Relaxed structures: R-3m KLuS2(10-14) on Pnma CsPbBr3(010)

2 cells of KLuS2(10-14) on 1 of CsPbBr3(010), with [1-210] along [001]; the film is strained by +1.1% and −1.5% in the plane and +0.4% along its normal. The learned potential PET-MAD placed the film on the substrate, for up to three pairs of terminations. DFT then relaxed up to 6 Å on each side of the interface, with the rest of the substrate held and the rest of the film rigid, and the same atoms of each slab alone.

The interface (24 Br, 8 Cs, 14 K, 14 Lu, 8 Pb and 28 S atoms), relaxed in r2SCAN+rVV10:
96
Lattice="7.9385 0 0 0 8.429 0 0 0 56" pbc="T T F"
Br 0.334 0.029 7.367
Br 3.622 4.257 7.371
Cs 7.91 3.66 7.654
Cs 4.011 7.874 7.654
Br 5.485 1.664 9.973
Br 6.424 5.88 9.976
Pb 3.96 4.213 10.294
Pb 0.011 8.424 10.29
Br 1.503 2.573 10.763
Br 2.468 6.785 10.763
Cs 3.791 0.582 13.325
Br 4.482 4.184 13.325
Cs 0.179 4.796 13.325
Br 7.426 8.398 13.325
Br 1.507 2.561 15.856
Br 2.463 6.776 15.856
Pb 0 0 16.265
Pb 3.969 4.215 16.265
Br 5.476 1.653 16.673
Br 6.432 5.868 16.673
Br 0.513 0.031 19.204
Cs 7.76 3.633 19.204
Br 3.457 4.245 19.204
Cs 4.148 7.847 19.204
Br 5.476 1.653 21.735
Br 6.432 5.868 21.735
Pb 0 0 22.143
Pb 3.969 4.215 22.143
Br 1.507 2.561 22.551
Br 2.463 6.776 22.551
Br 4.423 4.282 25.032
Cs 3.774 0.547 25.082
Cs 0.146 4.752 25.081
Br 7.644 8.386 25.176
Br 1.612 2.618 27.628
Br 5.393 1.708 28.067
Pb 4.024 4.325 28.131
Pb 7.919 0.21 28.161
Br 6.333 6.177 28.238
Br 2.369 6.839 28.241
K 2.27 2.052 30.879
S 4.186 4.511 30.886
S 0.288 4.555 30.996
K 6.202 2.137 31.097
Lu 6.241 6.25 31.163
Lu 2.202 6.311 31.154
S 0.221 8.156 31.184
S 4.251 8.07 31.303
S 2.222 6.332 33.784
S 6.218 6.307 33.794
Lu 4.221 8.122 33.942
K 0.269 3.904 33.989
K 4.201 3.895 33.976
Lu 0.248 8.141 33.983
S 2.23 1.5 34.146
S 6.208 1.507 34.172
S 0.251 8.051 36.644
S 4.22 8.051 36.644
Lu 2.234 1.461 36.852
Lu 6.204 1.461 36.852
K 2.236 5.674 36.852
K 6.205 5.674 36.852
S 0.249 3.299 37.063
S 4.218 3.299 37.063
S 2.236 1.4 39.539
S 6.205 1.4 39.539
Lu 0.25 3.239 39.748
Lu 4.219 3.239 39.748
K 0.251 7.452 39.748
K 4.22 7.452 39.748
S 2.234 5.076 39.959
S 6.203 5.076 39.959
S 0.251 3.177 42.435
S 4.22 3.177 42.435
K 2.236 0.8 42.644
K 6.205 0.8 42.644
Lu 2.234 5.016 42.644
Lu 6.204 5.016 42.644
S 0.249 6.854 42.854
S 4.218 6.854 42.854
S 2.236 4.97 45.356
S 6.205 4.97 45.356
S 2.234 0.201 45.631
S 6.203 0.201 45.631
K 0.252 2.615 45.559
K 4.221 2.615 45.559
Lu 0.249 6.767 45.552
Lu 4.218 6.767 45.552
Lu 2.233 0.295 48.202
Lu 6.202 0.295 48.202
S 0.253 6.854 48.234
S 4.222 6.854 48.234
S 0.249 1.964 48.628
S 4.219 1.964 48.628
K 2.239 4.42 48.627
K 6.208 4.42 48.627

The strained slab of R-3m KLuS2(10-14) alone (14 K, 14 Lu and 28 S atoms), relaxed in r2SCAN+rVV10:
56
Lattice="7.9385 0 0 0 8.429 0 0 0 32" pbc="T T F"
K 2.238 2.065 7.101
K 6.207 2.065 7.102
S 0.252 4.542 7.119
S 4.222 4.541 7.12
S 0.252 8.057 7.518
S 4.222 8.057 7.518
Lu 2.237 6.212 7.554
Lu 6.206 6.212 7.554
S 2.236 6.291 10.111
S 6.206 6.29 10.111
K 0.252 3.861 10.197
K 4.221 3.862 10.199
Lu 0.251 8.139 10.209
Lu 4.221 8.139 10.209
S 2.236 1.492 10.399
S 6.205 1.492 10.399
S 0.251 8.051 12.898
S 4.221 8.051 12.898
Lu 2.235 1.461 13.107
Lu 6.204 1.461 13.107
K 2.236 5.674 13.107
K 6.205 5.674 13.107
S 0.249 3.298 13.318
S 4.219 3.298 13.318
S 2.236 1.399 15.794
S 6.205 1.399 15.794
Lu 0.25 3.239 16.003
Lu 4.219 3.239 16.003
K 0.251 7.451 16.003
K 4.221 7.451 16.003
S 2.234 5.076 16.213
S 6.203 5.076 16.213
S 0.251 3.177 18.69
S 4.221 3.177 18.69
K 2.236 0.8 18.898
K 6.205 0.8 18.898
Lu 2.235 5.016 18.898
Lu 6.204 5.016 18.898
S 0.249 6.854 19.109
S 4.219 6.854 19.109
S 2.236 4.97 21.61
S 6.205 4.97 21.61
K 0.253 2.615 21.814
K 4.222 2.615 21.814
Lu 0.25 6.767 21.806
Lu 4.219 6.767 21.806
S 2.235 0.201 21.885
S 6.204 0.201 21.885
Lu 2.233 0.295 24.457
Lu 6.202 0.295 24.457
S 0.254 6.854 24.488
S 4.223 6.854 24.488
S 0.25 1.964 24.883
S 4.219 1.964 24.883
K 2.24 4.42 24.882
K 6.209 4.42 24.882

The interface (24 Br, 8 Cs, 14 K, 14 Lu, 8 Pb and 28 S atoms), relaxed in r2SCAN+rVV10:
96
Lattice="7.9385 0 0 0 8.429 0 0 0 56" pbc="T T F"
Br 1.505 2.503 7.302
Br 2.477 6.724 7.302
Pb 3.928 4.142 7.524
Pb 0.044 8.354 7.525
Br 5.606 1.722 8.083
Br 6.309 5.936 8.09
Br 0.515 0.004 10.351
Cs 7.768 3.653 10.401
Br 3.457 4.221 10.355
Cs 4.153 7.87 10.4
Br 5.476 1.653 12.947
Br 6.432 5.868 12.947
Pb 0 0 13.355
Pb 3.969 4.215 13.355
Br 1.507 2.561 13.764
Br 2.463 6.776 13.764
Cs 3.791 0.582 16.294
Br 4.482 4.184 16.294
Cs 0.179 4.796 16.294
Br 7.426 8.398 16.294
Br 1.507 2.561 18.825
Br 2.463 6.776 18.825
Pb 0 0 19.234
Pb 3.969 4.215 19.234
Br 5.476 1.653 19.642
Br 6.432 5.868 19.642
Br 0.513 0.031 22.173
Cs 7.76 3.633 22.173
Br 3.457 4.245 22.173
Cs 4.148 7.847 22.173
Br 6.378 5.869 24.618
Br 5.473 1.761 24.656
Pb 3.917 4.302 25.158
Pb 7.849 8.426 25.154
Br 1.483 2.565 25.442
Br 2.414 6.819 25.511
Cs 3.78 0.872 27.753
Cs 7.861 4.663 27.827
Br 7.248 8.173 27.96
Br 4.301 4.407 28.226
S 2.493 2.024 30.881
S 6.462 2.077 30.893
K 0.496 8.02 30.96
K 4.563 7.929 31.06
Lu 4.475 3.779 31.173
S 2.434 5.574 31.339
S 6.531 5.554 31.336
Lu 0.52 3.686 31.456
S 4.475 3.8 33.827
K 2.521 1.354 34.003
K 6.445 1.369 34.009
S 0.518 3.763 33.976
Lu 2.507 5.623 34.027
Lu 6.457 5.613 34.03
S 0.508 7.411 34.222
S 4.487 7.41 34.213
S 2.498 5.533 36.713
S 6.468 5.533 36.713
K 0.514 3.156 36.921
K 4.483 3.156 36.921
Lu 0.513 7.373 36.921
Lu 4.482 7.373 36.921
S 2.496 0.781 37.132
S 6.466 0.781 37.132
S 0.514 7.311 39.608
S 4.483 7.311 39.608
Lu 2.497 0.721 39.817
Lu 6.466 0.721 39.817
K 2.498 4.934 39.817
K 6.468 4.934 39.817
S 0.512 2.559 40.028
S 4.481 2.559 40.028
S 2.498 0.66 42.504
S 6.468 0.66 42.504
Lu 0.513 2.499 42.713
Lu 4.482 2.499 42.713
K 0.514 6.712 42.712
K 4.483 6.712 42.712
S 2.496 4.336 42.923
S 6.466 4.336 42.923
S 0.514 2.453 45.425
S 4.483 2.453 45.425
K 2.5 0.097 45.628
K 6.469 0.097 45.628
Lu 2.497 4.25 45.62
Lu 6.466 4.25 45.62
S 0.512 6.113 45.699
S 4.482 6.113 45.699
S 2.501 4.337 48.303
S 6.47 4.337 48.303
Lu 0.511 6.206 48.271
Lu 4.48 6.206 48.271
K 0.517 1.903 48.696
K 4.487 1.903 48.696
S 2.497 7.876 48.697
S 6.466 7.876 48.697
